Hexagonal ZrNbAl from first principles

This crystal was derived from TiNbAl (P63/mmc; itself a constructed crystal) by replacing Ti by Zr.

r2SCAN: meta-GGA DFT (our DFT code), gave the structure
HSE06: hybrid DFT (our DFT code), relaxed for itself
PBEsol: plane-wave DFT (our DFT code), relaxed for itself

Computing times, on virtual CPUs of a shared AMD EPYC server
Method | k-points | One run
r2SCAN (our DFT code) | 10×10×7 | 35 s on 1 CPU
r2SCAN (VASP) | 10×10×7 | not given
PBEsol (our DFT code) | 10×10×7 | 20 s on 1 CPU
TM (VASP) | 10×10×7 | not given
SCAN (GPAW) | 10×10×7 | not given
HSEsol (our DFT code) | 8×8×6 | 53 s on 4 CPUs
HSE06 (our DFT code) | 8×8×6 | 39 s on 4 CPUs
RPA@r2SCAN (VASP) | n/a | not given
PBEsol+DMFT (w2dynamics) | 12×12×8 | not given
One run is the wall time to compute the 6-atom cell from scratch, at fixed geometry with those k-points, plus any analysis of its bands, orbitals and charges, which differs between methods. The RPA's time for a cell covers about twenty starts of its program, on the primitive cell and several k-meshes, which count as one run. DMFT's k-points and times are for primitive cells, which can have fewer atoms, and one run covers its bands and all the iterations of its loop.

HSE06 tends to make a metal's bands too wide and its moments too large, so a GGA is often nearer to measurement. The density of states is a broadened average over interpolated bands, and can be 20% or more from the value at the Fermi level itself.

The crystal is hexagonal, P63/mmc (No. 194), with a = 4.812 Å, c = 5.614 Å. Its sites are Al 2d (2/3, 1/3, 1/4); Zr 2c (1/3, 2/3, 1/4); Nb 2a (0, 0, 0).

Property | Method and value
Formation energy (eV/atom) | r2SCAN gives −0.357, HSE06 gives −0.385, PBEsol gives −0.305
Volume per atom (Å³) | r2SCAN gives 18.76, HSE06 gives 18.59, PBEsol gives 18.29
Bulk modulus (GPa) | HSE06 gives 139, PBEsol gives 138
Density of states at E_F (states/eV per atom) | r2SCAN gives 0.41, HSE06 gives 0.32, PBEsol gives 0.45
Shear modulus (GPa) | HSE06 gives 75, PBEsol gives 68
Debye temperature from elasticity (K) | HSE06 gives 433, PBEsol gives 411

It has no band gap in r2SCAN, and the states at the Fermi level are mainly Nb d and Zr d. It has none in HSEsol or HSE06 either. The machine-learned potential SevenNet-l3i5 disagrees on the shear modulus, giving 18 GPa. Dynamical mean-field theory (PBEsol+DMFT in w2dynamics; U = 3 eV and J = 0.48 eV on Nb d) describes the paramagnet at 600 K. Such results depend on U and J. The paramagnet is a Fermi liquid. It has a mass enhancement of 1.1 and no large unscreened d moment.

At 0 K, PBEsol finds no imaginary vibration at the zone centre, though the machine-learned potential SevenNet-l3i5 finds it unstable, with imaginary vibration at the zone centre (down to 40i cm⁻¹). The RPA's numerical error is about 5 meV per atom in a crystal with a clear gap and 15 in one without, or at times three times that, so it doesn't resolve smaller differences. In RPA@r2SCAN (VASP), at the r2SCAN geometry, this crystal's formation energy from the elements is −0.333 eV/atom.